Relaxed structures from a DFT study of NMe3 adsorbed on α-cristobalite SiO2(101) with 4.9 single silanols per nm²

They can include metastable forms and reference structures, such as a clean host or a free molecule. Learned potentials proposed many of the starting structures, and made any amorphous part.

A slab (C3H25NO64Si32), relaxed in r2SCAN+rVV10 with the first 40 atoms held:
125
Lattice="12.8567 0 0 -2.0524 12.6918 0 0 0 29" pbc="T T F"
H 7.08 2.814 5
H 3.353 5.987 5
H -0.375 9.16 5
H 8.755 12.333 5
H 1.73 0.184 5.474
H 10.859 3.357 5.474
H 7.132 6.53 5.474
H 3.405 9.703 5.474
O 5.86 1.102 6.332
O 2.133 4.275 6.332
O 11.262 7.448 6.332
O 7.535 10.621 6.332
Si 6.589 2.542 6.355
Si 2.862 5.715 6.355
Si -0.866 8.888 6.355
Si 8.264 12.061 6.355
Si 2.254 0.294 6.843
O 9.267 0.518 6.773
Si 11.383 3.467 6.843
O 5.539 3.691 6.773
Si 7.656 6.64 6.843
O 1.812 6.864 6.773
Si 3.929 9.813 6.843
O 10.941 10.037 6.773
O 0 2.816 6.898
O 9.129 5.989 6.898
O 5.402 9.162 6.898
O 1.675 12.335 6.898
Si 5.232 0.017 7.345
O 2.383 1.84 7.29
Si 1.505 3.19 7.345
O 11.512 5.013 7.29
Si 10.634 6.363 7.345
O 7.785 8.186 7.29
Si 6.907 9.536 7.345
O 4.058 11.358 7.29
O 7.806 2.577 7.414
O 4.078 5.75 7.414
O 0.351 8.923 7.414
O 9.48 12.096 7.414
Si 1.645 8.065 7.849
Si 9.106 1.719 7.854
O 10.408 2.674 7.864
Si 5.377 4.894 7.858
O 6.682 5.846 7.864
O 2.954 9.014 7.866
Si 10.782 11.239 7.85
O -0.775 12.197 7.863
O 5.26 0.65 8.827
O 1.53 3.828 8.825
O 10.648 7.003 8.824
O 6.946 10.148 8.835
O 1.391 7.496 9.338
O 8.92 1.149 9.356
O 5.179 4.358 9.371
O 10.61 10.665 9.35
O 0.041 2.177 10.229
O 1.748 11.658 10.224
Si 4.592 0.382 10.266
Si 0.849 3.581 10.26
O 9.195 5.344 10.251
Si 9.981 6.761 10.268
O 5.454 8.52 10.274
Si 6.27 9.922 10.28
O 3.571 1.591 10.599
O -0.161 4.793 10.595
O 8.966 7.971 10.605
O 5.269 11.154 10.571
Si 9.372 1.362 10.897
Si 5.633 4.551 10.918
Si 1.907 7.673 10.86
Si 11.075 10.892 10.885
O 3.373 7.028 10.998
O 7.109 3.946 11.149
O 10.846 0.757 11.166
O -0.316 10.276 11.162
O -1.668 12.461 11.25
O 9.479 2.928 11.278
O 2.054 9.234 11.264
O 5.734 0.372 11.406
Si 12.397 1.138 11.373
O 2.003 3.57 11.394
Si 8.657 4.313 11.388
O 5.728 6.104 11.361
O 11.147 6.777 11.388
Si 4.878 7.478 11.381
O 7.419 9.914 11.422
Si 1.241 10.625 11.374
Si 3.33 2.713 11.743
Si -0.397 5.908 11.748
O 8.324 0.577 11.846
O 4.589 3.722 11.84
O 0.877 6.9 11.84
Si 8.774 9.089 11.765
O 10.002 10.14 11.825
Si 5.025 12.224 11.773
O -0.224 1.818 12.84
O 1.501 11.312 12.833
O 8.857 4.998 12.853
O 4.999 8.134 12.86
H 4.839 9.082 12.957
H 2.417 11.278 13.147
H 0.691 1.796 13.156
O 2.985 1.977 13.158
H 9.769 5.078 13.163
O -0.747 5.175 13.159
O 8.673 8.401 13.228
O 4.78 11.442 13.154
H 3.331 1.085 13.278
H -0.417 4.278 13.284
H 8.355 7.493 13.269
H 8.125 11.374 13.692
H 5.529 11.5 13.933
H 9.762 0.327 14.191
C 7.803 11.988 14.532
H 6.978 9.499 14.673
N 6.504 11.512 15.016
H 8.562 11.937 15.323
C 6.593 10.124 15.478
H 7.93 0.708 15.671
H 5.601 9.774 15.761
C 5.981 12.388 16.064
H 7.264 10.037 16.342
H 5.001 12.03 16.378
H 6.648 12.411 16.935

A slab (C3H25NO64Si32), relaxed in r2SCAN+rVV10 with the first 40 atoms held:
125
Lattice="12.8567 0 0 -2.0524 12.6918 0 0 0 29" pbc="T T F"
H 7.08 2.814 5
H 3.353 5.987 5
H -0.375 9.16 5
H 8.755 12.333 5
H 1.73 0.184 5.474
H 10.859 3.357 5.474
H 7.132 6.53 5.474
H 3.405 9.703 5.474
O 5.86 1.102 6.332
O 2.133 4.275 6.332
O 11.262 7.448 6.332
O 7.535 10.621 6.332
Si 6.589 2.542 6.355
Si 2.862 5.715 6.355
Si -0.866 8.888 6.355
Si 8.264 12.061 6.355
Si 2.254 0.294 6.843
O 9.267 0.518 6.773
Si 11.383 3.467 6.843
O 5.539 3.691 6.773
Si 7.656 6.64 6.843
O 1.812 6.864 6.773
Si 3.929 9.813 6.843
O 10.941 10.037 6.773
O 0 2.816 6.898
O 9.129 5.989 6.898
O 5.402 9.162 6.898
O 1.675 12.335 6.898
Si 5.232 0.017 7.345
O 2.383 1.84 7.29
Si 1.505 3.19 7.345
O 11.512 5.013 7.29
Si 10.634 6.363 7.345
O 7.785 8.186 7.29
Si 6.907 9.536 7.345
O 4.058 11.358 7.29
O 7.806 2.577 7.414
O 4.078 5.75 7.414
O 0.351 8.923 7.414
O 9.48 12.096 7.414
Si 5.375 4.892 7.845
Si 9.103 1.72 7.854
O 10.409 2.67 7.865
O 6.68 5.844 7.866
Si 1.653 8.066 7.853
O 2.954 9.023 7.862
Si 10.779 11.237 7.855
O -0.775 12.192 7.864
O 5.269 0.662 8.82
O 1.506 3.812 8.837
O 10.676 6.99 8.827
O 6.937 10.176 8.826
O 5.139 4.314 9.334
O 8.885 1.164 9.356
O 1.487 7.502 9.358
O 10.586 10.662 9.354
O 5.518 8.479 10.234
O 1.744 11.684 10.206
Si 4.588 0.404 10.253
O 0.078 2.172 10.315
Si 0.866 3.589 10.301
O 9.246 5.307 10.253
Si 10.018 6.729 10.272
Si 6.284 9.906 10.27
O 3.572 1.608 10.592
O 8.985 7.935 10.578
O 5.25 11.097 10.622
O -0.129 4.81 10.652
Si 5.666 4.495 10.849
Si 9.371 1.351 10.89
Si 1.967 7.723 10.89
Si 11.059 10.861 10.892
O 7.132 3.853 11.012
O 10.837 0.714 11.085
O 3.437 7.109 11.148
O -0.315 10.266 11.123
O 9.483 2.9 11.329
O 5.799 6.052 11.26
O 2.081 9.292 11.264
O -1.699 12.424 11.282
O 5.744 0.404 11.386
Si 12.367 1.107 11.403
O 2.05 3.591 11.406
Si 8.653 4.294 11.376
O 11.17 6.767 11.403
Si 4.993 7.447 11.375
O 7.442 9.919 11.4
Si 1.227 10.657 11.356
Si 8.762 9.041 11.739
Si 5.012 12.235 11.749
O 8.33 0.544 11.839
Si 3.364 2.719 11.754
O 4.64 3.717 11.834
Si -0.341 5.95 11.795
O 0.918 6.959 11.843
O 10.026 10.045 11.837
O 8.781 5.033 12.803
O 5.251 8.116 12.842
O 1.441 11.379 12.807
O 12.456 1.728 12.898
H 6.177 8.119 13.126
O 8.423 8.268 13.137
H 3.243 1.031 13.213
H 0.462 2.002 13.226
O 3.111 1.986 13.182
H 8.736 7.354 13.192
H 2.34 11.335 13.159
O 4.663 11.536 13.18
O -0.483 5.31 13.273
H 5.026 10.659 13.341
H 11.568 4.812 13.441
H 6.361 2.683 13.482
H 8.225 4.611 13.59
H 5.616 4.876 14.063
H 7.873 2.045 14.154
C 6.989 2.647 14.372
N 7.4 4.005 14.738
C 6.236 4.865 14.959
H 6.424 2.168 15.182
H 6.57 5.881 15.17
H 9.147 3.371 15.701
H 5.628 4.51 15.802
C 8.272 3.986 15.911
H 8.601 5 16.137
H 7.755 3.577 16.79

A slab (C3H25NO64Si32), relaxed in r2SCAN+rVV10 with the first 40 atoms held:
125
Lattice="12.8567 0 0 -2.0524 12.6918 0 0 0 29" pbc="T T F"
H 7.08 2.814 5
H 3.353 5.987 5
H -0.375 9.16 5
H 8.755 12.333 5
H 1.73 0.184 5.474
H 10.859 3.357 5.474
H 7.132 6.53 5.474
H 3.405 9.703 5.474
O 5.86 1.102 6.332
O 2.133 4.275 6.332
O 11.262 7.448 6.332
O 7.535 10.621 6.332
Si 6.589 2.542 6.355
Si 2.862 5.715 6.355
Si -0.866 8.888 6.355
Si 8.264 12.061 6.355
Si 2.254 0.294 6.843
O 9.267 0.518 6.773
Si 11.383 3.467 6.843
O 5.539 3.691 6.773
Si 7.656 6.64 6.843
O 1.812 6.864 6.773
Si 3.929 9.813 6.843
O 10.941 10.037 6.773
O 0 2.816 6.898
O 9.129 5.989 6.898
O 5.402 9.162 6.898
O 1.675 12.335 6.898
Si 5.232 0.017 7.345
O 2.383 1.84 7.29
Si 1.505 3.19 7.345
O 11.512 5.013 7.29
Si 10.634 6.363 7.345
O 7.785 8.186 7.29
Si 6.907 9.536 7.345
O 4.058 11.358 7.29
O 7.806 2.577 7.414
O 4.078 5.75 7.414
O 0.351 8.923 7.414
O 9.48 12.096 7.414
Si 1.645 8.064 7.848
Si 9.104 1.718 7.857
O 10.408 2.672 7.864
Si 5.377 4.895 7.856
O 6.683 5.843 7.864
O 2.953 9.014 7.866
Si 10.781 11.239 7.853
O -0.774 12.196 7.862
O 5.261 0.649 8.829
O 1.54 3.829 8.824
O 10.651 6.992 8.83
O 6.961 10.16 8.828
O 1.386 7.487 9.333
O 8.906 1.159 9.362
O 5.171 4.361 9.37
O 10.606 10.675 9.357
O 0.066 2.153 10.209
O 5.493 8.483 10.214
O 1.767 11.652 10.233
Si 4.603 0.378 10.271
Si 0.857 3.566 10.254
O 9.213 5.321 10.26
Si 9.993 6.744 10.277
Si 6.291 9.891 10.268
O 3.584 1.584 10.617
O -0.164 4.767 10.591
O 8.976 7.947 10.622
O 5.269 11.107 10.569
Si 9.365 1.346 10.906
Si 5.627 4.559 10.912
Si 1.911 7.663 10.851
Si 11.069 10.886 10.896
O 3.382 7.025 10.98
O 10.85 0.762 11.138
O 7.101 3.948 11.142
O -0.315 10.28 11.156
O 9.453 2.907 11.318
O 2.042 9.221 11.26
O -1.676 12.453 11.28
O 5.759 0.38 11.402
Si 12.397 1.136 11.364
O 2.009 3.566 11.392
Si 8.648 4.304 11.395
O 5.72 6.105 11.376
O 11.162 6.752 11.396
Si 4.886 7.503 11.36
O 7.432 9.899 11.412
Si 1.242 10.618 11.376
Si 3.335 2.712 11.749
Si -0.382 5.88 11.748
Si 5.028 12.194 11.743
O 8.334 0.524 11.845
O 4.588 3.733 11.846
O 0.895 6.872 11.837
Si 8.776 9.07 11.783
O 10.011 10.113 11.832
O -0.236 1.863 12.813
O 4.979 8.303 12.752
O 1.503 11.298 12.837
O 8.824 5.009 12.858
H 4.95 10.467 13.146
H 2.424 11.275 13.136
O 4.699 11.405 13.13
H 0.663 1.805 13.165
O 2.999 2 13.177
H -0.465 4.199 13.218
O -0.69 5.136 13.165
H 9.728 5.06 13.195
H 8.431 7.426 13.233
O 8.652 8.363 13.233
H 3.341 1.108 13.312
H 3.618 5.441 13.615
H 4.808 7.748 13.626
H 5.951 5.469 14.154
H 2.525 6.652 14.306
C 3.392 6.022 14.51
N 4.544 6.859 14.848
C 5.743 6.047 15.054
H 3.143 5.329 15.325
H 6.592 6.701 15.255
H 3.397 8.325 15.804
H 5.619 5.354 15.898
C 4.267 7.701 16.009
H 5.125 8.345 16.202
H 4.067 7.099 16.906

A slab (C3H25NO64Si32), relaxed in r2SCAN+rVV10 with the first 40 atoms held:
125
Lattice="12.8567 0 0 -2.0524 12.6918 0 0 0 29" pbc="T T F"
H 7.08 2.814 5
H 3.353 5.987 5
H -0.375 9.16 5
H 8.755 12.333 5
H 1.73 0.184 5.474
H 10.859 3.357 5.474
H 7.132 6.53 5.474
H 3.405 9.703 5.474
O 5.86 1.102 6.332
O 2.133 4.275 6.332
O 11.262 7.448 6.332
O 7.535 10.621 6.332
Si 6.589 2.542 6.355
Si 2.862 5.715 6.355
Si -0.866 8.888 6.355
Si 8.264 12.061 6.355
Si 2.254 0.294 6.843
O 9.267 0.518 6.773
Si 11.383 3.467 6.843
O 5.539 3.691 6.773
Si 7.656 6.64 6.843
O 1.812 6.864 6.773
Si 3.929 9.813 6.843
O 10.941 10.037 6.773
O 0 2.816 6.898
O 9.129 5.989 6.898
O 5.402 9.162 6.898
O 1.675 12.335 6.898
Si 5.232 0.017 7.345
O 2.383 1.84 7.29
Si 1.505 3.19 7.345
O 11.512 5.013 7.29
Si 10.634 6.363 7.345
O 7.785 8.186 7.29
Si 6.907 9.536 7.345
O 4.058 11.358 7.29
O 7.806 2.577 7.414
O 4.078 5.75 7.414
O 0.351 8.923 7.414
O 9.48 12.096 7.414
Si 9.104 1.719 7.849
O 10.408 2.672 7.865
Si 5.379 4.893 7.854
O 6.681 5.849 7.862
Si 1.65 8.064 7.855
O 2.953 9.02 7.864
Si 10.777 11.238 7.851
O -0.774 12.189 7.866
O 5.233 0.635 8.839
O 1.539 3.823 8.823
O 10.669 7.008 8.823
O 6.942 10.181 8.821
O 8.886 1.147 9.343
O 10.554 10.667 9.346
O 5.208 4.332 9.36
O 1.459 7.49 9.354
O 9.248 5.312 10.225
O 5.469 8.517 10.211
Si 4.593 0.423 10.306
O 0.112 2.155 10.27
Si 0.887 3.575 10.272
Si 10.011 6.739 10.264
Si 6.263 9.927 10.255
O 1.74 11.706 10.328
O 3.606 1.652 10.649
O -0.144 4.781 10.583
O 8.974 7.93 10.607
O 5.252 11.134 10.596
Si 9.403 1.334 10.864
Si 5.695 4.553 10.89
Si 1.932 7.698 10.891
Si 11.045 10.857 10.875
O 10.872 0.699 11.041
O 7.167 3.942 11.137
O 3.411 7.096 11.126
O -0.348 10.215 11.073
O 9.532 2.894 11.267
O 5.807 6.122 11.264
O 2.035 9.262 11.274
O -1.692 12.408 11.3
O 5.777 0.418 11.411
Si 12.403 1.118 11.384
O 2.049 3.623 11.391
Si 8.721 4.285 11.371
O 11.165 6.762 11.398
Si 4.953 7.487 11.359
O 7.42 9.923 11.389
Si 1.177 10.626 11.402
Si -0.37 5.889 11.742
Si 8.738 9.057 11.744
O 8.368 0.556 11.836
Si 3.384 2.79 11.79
O 0.894 6.893 11.84
O 10.001 10.065 11.837
Si 5.045 12.246 11.759
O 4.654 3.784 11.852
O -0.259 1.81 12.829
O 8.966 4.976 12.83
O 5.166 8.205 12.812
O 1.238 11.23 12.906
H 9.884 4.96 13.137
O -0.712 5.13 13.145
H -0.374 4.23 13.237
H 6.065 8.162 13.165
O 8.403 8.345 13.172
H 4.916 10.556 13.214
O 4.8 11.513 13.188
H 2.081 11.562 13.231
O 3.19 2.143 13.262
H 8.735 7.449 13.302
H 2.313 1.776 13.419
H 8.676 11.805 13.463
H 12.294 1.218 13.642
H 10.971 11.403 14.033
H 9.832 0.421 14.247
C 8.539 12.346 14.399
N 11.857 0.281 14.791
C 10.854 11.966 14.958
H 8.185 11.643 15.165
H -1.056 12.456 15.189
H 10.936 1.842 15.838
H 10.611 11.264 15.768
C 11.693 1.076 16.005
H -0.219 1.562 16.252
H 11.383 0.455 16.856

A slab (C3H25NO64Si32), relaxed in r2SCAN+rVV10 with the first 40 atoms held:
125
Lattice="12.8567 0 0 -2.0524 12.6918 0 0 0 29" pbc="T T F"
H 7.08 2.814 5
H 3.353 5.987 5
H -0.375 9.16 5
H 8.755 12.333 5
H 1.73 0.184 5.474
H 10.859 3.357 5.474
H 7.132 6.53 5.474
H 3.405 9.703 5.474
O 5.86 1.102 6.332
O 2.133 4.275 6.332
O 11.262 7.448 6.332
O 7.535 10.621 6.332
Si 6.589 2.542 6.355
Si 2.862 5.715 6.355
Si -0.866 8.888 6.355
Si 8.264 12.061 6.355
Si 2.254 0.294 6.843
O 9.267 0.518 6.773
Si 11.383 3.467 6.843
O 5.539 3.691 6.773
Si 7.656 6.64 6.843
O 1.812 6.864 6.773
Si 3.929 9.813 6.843
O 10.941 10.037 6.773
O 0 2.816 6.898
O 9.129 5.989 6.898
O 5.402 9.162 6.898
O 1.675 12.335 6.898
Si 5.232 0.017 7.345
O 2.383 1.84 7.29
Si 1.505 3.19 7.345
O 11.512 5.013 7.29
Si 10.634 6.363 7.345
O 7.785 8.186 7.29
Si 6.907 9.536 7.345
O 4.058 11.358 7.29
O 7.806 2.577 7.414
O 4.078 5.75 7.414
O 0.351 8.923 7.414
O 9.48 12.096 7.414
Si 1.652 8.067 7.849
Si 9.104 1.718 7.853
O 10.407 2.673 7.864
Si 5.379 4.892 7.854
O 6.679 5.85 7.863
O 2.953 9.023 7.862
Si 10.78 11.236 7.852
O -0.776 12.194 7.863
O 5.257 0.668 8.819
O 1.49 3.822 8.833
O 10.652 7.011 8.818
O 6.926 10.18 8.823
O 8.901 1.138 9.347
O 1.478 7.495 9.349
O 10.597 10.642 9.342
O 5.204 4.321 9.357
O 9.18 5.366 10.242
O 5.444 8.549 10.249
O 1.695 11.743 10.229
Si 4.564 0.45 10.252
O 0.03 2.231 10.331
Si 0.827 3.64 10.295
Si 9.974 6.779 10.257
Si 6.246 9.957 10.262
O 3.568 1.679 10.569
O -0.152 4.878 10.624
O 8.953 7.996 10.569
O 5.236 11.175 10.584
Si 9.374 1.359 10.881
Si 5.667 4.552 10.894
Si 1.933 7.751 10.881
Si 11.054 10.884 10.878
O 10.833 0.725 11.127
O 9.502 2.928 11.233
O 7.135 3.953 11.179
O 5.771 6.124 11.249
O 3.393 7.129 11.182
O 2.069 9.325 11.217
O -0.331 10.282 11.161
O -1.687 12.457 11.203
O 5.713 0.45 11.391
Si 12.371 1.126 11.405
O 2.018 3.655 11.396
Si 8.693 4.314 11.383
O 11.119 6.811 11.391
Si 4.946 7.501 11.386
O 7.399 9.968 11.398
Si 1.213 10.686 11.366
Si 3.334 2.782 11.732
Si 8.729 9.105 11.729
Si 4.991 12.289 11.736
O 8.306 0.6 11.835
O 4.603 3.783 11.843
Si -0.396 5.987 11.795
O 0.864 7.019 11.842
O 9.994 10.108 11.826
O 8.963 4.979 12.847
O 1.462 11.357 12.833
O 12.53 1.68 12.917
O 5.193 8.166 12.857
O 3.014 2.038 13.147
O 8.388 8.363 13.141
H 2.381 11.345 13.137
O 4.634 11.552 13.148
H 3.308 1.125 13.247
H 0.563 1.909 13.208
H 9.872 4.916 13.176
O -0.655 5.327 13.229
H 6.111 8.143 13.166
H 8.783 7.496 13.288
H 5.033 10.69 13.311
H 2.698 5.822 13.559
H 0.094 5.417 13.946
H 2.538 4.223 14.312
H 1.374 7.662 14.395
C 2.515 5.297 14.496
N 1.201 5.673 15.019
H 3.315 5.548 15.206
C 1.147 7.106 15.304
H 0.144 7.374 15.636
H 0.874 3.829 15.953
H 1.869 7.387 16.084
C 0.866 4.889 16.205
H -0.133 5.159 16.55
H 1.581 5.064 17.021
